Relaxed structures: I41/amd Sn(101) on Fd-3m LuIr2(110)

4 cells of Sn(101) on 2 of LuIr2(110), with [13-1] along [1-1-2]; the film is strained by +3.5% and −2.8% in the plane and +0.2% along its normal. The learned potential PET-MAD placed the film on the substrate, for up to three pairs of terminations. DFT then relaxed up to 6 Å on each side of the interface, with the rest of the substrate held and the rest of the film rigid, and the same atoms of each slab alone.

The strained slab of I41/amd Sn(101) alone (40 Sn atoms), relaxed in r2SCAN+rVV10:
40
Lattice="5.2542 7.4306 0 -5.2542 7.4306 0 0 0 25.6" pbc="T T F"
Sn -0.663 5.391 6.855
Sn 2.46 7.799 6.905
Sn -3.291 9.107 6.854
Sn -0.167 11.514 6.905
Sn 2.313 4.86 7.62
Sn -0.315 8.575 7.62
Sn -0.846 2.499 7.75
Sn -3.473 6.214 7.749
Sn -1.146 5.665 9.801
Sn 2.796 7.495 9.811
Sn -3.773 9.38 9.801
Sn 0.17 11.211 9.811
Sn 2.919 10.459 10.517
Sn 0.291 14.174 10.518
Sn 1.617 4.823 10.607
Sn -1.01 8.539 10.607
Sn -0.032 2.324 12.492
Sn -2.659 6.04 12.492
Sn 1.282 7.897 12.492
Sn -1.346 11.613 12.492
Sn 0.145 5.228 13.357
Sn 4.085 7.086 13.357
Sn -2.482 8.943 13.357
Sn 1.458 10.801 13.357
Sn -1.527 2.813 15.29
Sn 2.414 4.671 15.29
Sn -4.154 6.528 15.29
Sn -0.213 8.386 15.29
Sn 1.288 2.008 16.177
Sn -1.339 5.723 16.177
Sn 2.602 7.581 16.177
Sn -0.026 11.296 16.177
Sn 1.042 5.08 18.034
Sn -1.585 8.795 18.034
Sn 2.355 10.653 18.034
Sn -0.272 14.368 18.034
Sn -0.157 2.425 18.839
Sn -2.784 6.141 18.839
Sn 1.157 7.998 18.839
Sn -1.47 11.713 18.839

The interface (40 Ir, 20 Lu and 40 Sn atoms), relaxed in r2SCAN+rVV10:
100
Lattice="5.2542 7.4306 0 -5.2542 7.4306 0 0 0 40.32" pbc="T T F"
Ir -2.616 10.416 7.28
Ir 2.639 10.416 7.28
Lu 0.005 3.539 8.27
Lu 0.005 10.969 8.27
Lu -2.624 5.595 8.376
Lu 2.63 5.595 8.376
Ir -3.928 8.349 8.55
Ir 1.326 8.349 8.55
Ir -1.313 8.352 8.548
Ir 3.941 8.352 8.548
Ir 0.003 6.402 9.499
Ir 0.003 13.833 9.499
Ir -2.624 10.168 9.805
Ir 2.63 10.168 9.805
Lu -0.001 1.849 11.029
Ir -1.306 4.65 11.006
Ir 1.308 4.647 11.012
Lu -2.629 7.39 11.025
Lu 2.626 7.39 11.025
Lu -0.001 9.279 11.029
Ir -1.306 12.08 11.006
Ir 1.308 12.078 11.012
Ir 0.001 6.504 12.277
Ir 0.001 13.934 12.277
Ir -2.625 10.244 12.359
Ir 2.629 10.244 12.359
Lu 0 3.715 13.628
Lu -2.627 5.573 13.628
Lu 2.627 5.573 13.628
Ir -3.941 8.36 13.628
Ir -1.314 8.36 13.628
Ir 1.314 8.36 13.628
Ir 3.941 8.36 13.628
Lu 0 11.146 13.628
Ir -0.003 6.51 14.922
Ir 0.027 13.919 14.926
Ir -2.622 10.155 14.984
Ir 2.57 10.193 14.987
Ir -1.304 4.623 16.227
Ir 1.311 4.636 16.227
Lu 2.63 7.452 16.243
Lu -0.011 9.256 16.181
Ir -1.317 12.088 16.229
Lu -0.003 1.827 16.251
Lu -2.631 7.439 16.282
Ir 1.31 12.087 16.34
Ir 0.006 6.495 17.511
Ir -2.636 10.231 17.523
Ir 2.712 10.149 17.556
Ir -0.06 14.011 17.583
Ir 1.312 8.387 18.74
Lu -0.053 11.019 18.725
Lu 0.011 3.645 18.779
Lu -2.673 5.58 18.794
Lu 2.656 5.649 18.772
Ir -1.321 8.373 18.791
Ir -3.977 8.464 18.781
Ir 3.916 8.504 19.335
Ir -2.536 10.432 20.244
Ir 2.272 10.544 20.223
Sn -0.027 6.45 20.353
Sn 0.068 13.863 20.467
Sn -2.505 7.889 21.244
Sn 0.184 2.099 21.43
Sn 2.262 8.001 21.378
Sn -0.079 10.645 21.747
Sn -1.807 4.592 22.02
Sn 2.32 4.898 21.972
Sn -0.554 13.239 23.547
Sn 1.929 9.591 23.917
Sn 0.428 4.275 24.084
Sn -1.993 7.958 24.135
Sn -0.446 1.306 24.387
Sn -3.192 5.239 24.733
Sn 0.675 7.11 24.918
Sn -1.971 10.817 24.912
Sn -0.953 4.544 26.714
Sn 2.987 6.402 26.714
Sn -3.58 8.259 26.714
Sn 0.36 10.117 26.714
Sn 1.851 3.732 27.579
Sn -0.776 7.448 27.579
Sn 3.164 9.305 27.579
Sn 0.537 13.021 27.579
Sn 0.179 1.317 29.512
Sn -2.448 5.033 29.512
Sn 1.493 6.89 29.512
Sn -1.134 10.606 29.512
Sn 0.367 4.227 30.399
Sn -2.26 7.943 30.399
Sn 1.68 9.8 30.399
Sn -0.947 13.516 30.399
Sn -1.193 1.727 32.256
Sn -3.82 5.442 32.256
Sn 0.121 7.3 32.256
Sn -2.506 11.015 32.256
Sn -1.078 4.645 33.061
Sn 2.863 6.503 33.061
Sn -3.705 8.36 33.061
Sn 0.236 10.218 33.061

The interface (40 Ir, 20 Lu and 40 Sn atoms), relaxed in r2SCAN+rVV10:
100
Lattice="5.2542 7.4306 0 -5.2542 7.4306 0 0 0 40.32" pbc="T T F"
Ir 0.011 6.275 7.401
Ir -2.619 10.45 7.404
Ir 2.635 10.45 7.404
Ir 0.011 13.706 7.401
Lu 0.002 3.639 8.373
Lu -2.624 5.645 8.373
Lu 2.63 5.645 8.373
Lu 0.002 11.07 8.373
Ir -3.934 8.361 8.573
Ir -1.311 8.357 8.572
Ir 1.32 8.361 8.573
Ir 3.943 8.357 8.572
Ir 0.003 6.538 9.919
Ir -2.625 10.174 9.924
Ir 2.63 10.174 9.924
Ir 0.003 13.968 9.919
Lu -0.002 1.865 11.153
Ir -1.311 4.644 11.182
Ir 1.315 4.643 11.184
Lu -2.629 7.417 11.154
Lu 2.625 7.417 11.154
Lu -0.002 9.295 11.153
Ir -1.311 12.075 11.182
Ir 1.315 12.074 11.184
Ir 0 6.502 12.513
Ir -2.627 10.217 12.513
Ir 2.627 10.217 12.513
Ir 0 13.932 12.513
Lu 0 3.715 13.826
Lu -2.627 5.573 13.826
Lu 2.627 5.573 13.826
Ir -3.941 8.36 13.826
Ir -1.314 8.36 13.826
Ir 1.314 8.36 13.826
Ir 3.941 8.36 13.826
Lu 0 11.146 13.826
Ir 0.015 6.544 15.182
Ir 2.62 10.15 15.198
Ir -2.633 10.174 15.203
Ir 0.01 13.995 15.198
Lu 0 1.84 16.37
Ir -1.315 4.639 16.417
Lu -2.614 7.446 16.385
Lu 2.64 7.439 16.419
Ir -1.323 12.095 16.369
Ir 1.314 12.076 16.384
Ir 1.315 4.655 16.488
Lu 0.004 9.247 16.456
Ir -0.029 6.506 17.782
Ir -2.54 10.289 17.83
Ir 2.594 10.297 17.81
Ir 0.003 13.818 17.823
Ir -3.897 8.346 18.786
Lu 0.004 3.599 18.897
Lu -2.603 5.706 18.93
Ir 3.958 8.362 18.892
Lu 2.649 5.682 19.012
Ir 1.355 8.319 18.954
Lu -0.018 11.098 18.963
Ir -1.285 8.412 19.206
Sn 2.633 10.292 20.595
Sn 0.036 6.174 20.674
Sn -2.848 10.087 20.702
Sn 0.083 14.221 20.651
Sn 0.121 8.975 21.513
Sn -0.332 1.977 22.133
Sn -2.802 5.639 22.111
Sn -1.349 12.146 22.117
Sn -0.296 5.619 23.773
Sn -2.999 9.183 23.777
Sn 3.395 7.389 23.887
Sn 0.842 11.174 23.962
Sn -0.296 8.425 24.687
Sn -1.565 3.041 24.772
Sn 2.267 4.595 24.754
Sn -4.318 6.711 24.786
Sn 0.716 2.318 26.616
Sn -1.911 6.033 26.616
Sn 2.03 7.891 26.616
Sn -0.598 11.606 26.616
Sn 0.893 5.221 27.481
Sn 4.833 7.079 27.481
Sn -1.735 8.937 27.481
Sn 2.206 10.794 27.481
Sn -0.779 2.807 29.414
Sn 3.162 4.664 29.414
Sn -3.406 6.522 29.414
Sn 0.535 8.379 29.414
Sn -0.591 5.716 30.301
Sn 3.349 7.574 30.301
Sn -3.218 9.432 30.301
Sn 0.722 11.289 30.301
Sn -2.151 3.216 32.158
Sn 1.79 5.073 32.158
Sn -4.778 6.931 32.158
Sn -0.837 8.789 32.158
Sn 0.591 2.419 32.963
Sn -2.036 6.134 32.963
Sn 1.905 7.992 32.963
Sn -0.722 11.707 32.963

The slab of Fd-3m LuIr2(110) alone (40 Ir and 20 Lu atoms), relaxed in r2SCAN+rVV10:
60
Lattice="5.2542 7.4306 0 -5.2542 7.4306 0 0 0 25.6" pbc="T T F"
Ir 0.011 6.275 7.041
Ir -2.619 10.45 7.044
Ir 2.635 10.45 7.044
Ir 0.011 13.706 7.041
Lu 0.002 3.639 8.012
Lu -2.624 5.645 8.012
Lu 2.63 5.645 8.012
Lu 0.002 11.07 8.012
Ir -3.934 8.361 8.213
Ir -1.311 8.357 8.212
Ir 1.32 8.361 8.213
Ir 3.943 8.357 8.212
Ir 0.003 6.538 9.559
Ir -2.625 10.174 9.564
Ir 2.63 10.174 9.564
Ir 0.003 13.968 9.559
Lu -0.002 1.865 10.793
Ir -1.311 4.644 10.821
Ir 1.315 4.643 10.823
Lu -2.629 7.417 10.793
Lu 2.625 7.417 10.793
Lu -0.002 9.295 10.793
Ir -1.311 12.075 10.821
Ir 1.315 12.074 10.823
Ir 0 6.502 12.152
Ir -2.627 10.217 12.152
Ir 2.627 10.217 12.152
Ir 0 13.932 12.152
Lu 0 3.715 13.466
Lu -2.627 5.573 13.466
Lu 2.627 5.573 13.466
Ir -3.941 8.36 13.466
Ir -1.314 8.36 13.466
Ir 1.314 8.36 13.466
Ir 3.941 8.36 13.466
Lu 0 11.146 13.466
Ir 0 6.561 14.853
Ir -2.627 10.158 14.854
Ir 2.627 10.158 14.854
Ir 0 13.992 14.853
Lu 0.001 1.824 16.015
Lu -2.626 7.465 16.015
Lu 2.628 7.465 16.015
Lu 0.001 9.255 16.015
Ir -1.311 4.643 16.053
Ir 1.316 4.647 16.053
Ir -1.311 12.073 16.053
Ir 1.317 12.077 16.053
Ir 0 6.453 17.48
Ir -2.627 10.268 17.481
Ir 2.628 10.268 17.481
Ir 0 13.883 17.48
Lu 0.001 3.6 18.499
Lu -2.626 5.689 18.499
Lu 2.628 5.689 18.499
Ir -3.939 8.359 18.528
Ir -1.312 8.361 18.528
Ir 1.315 8.359 18.528
Ir 3.942 8.361 18.528
Lu 0.001 11.031 18.499
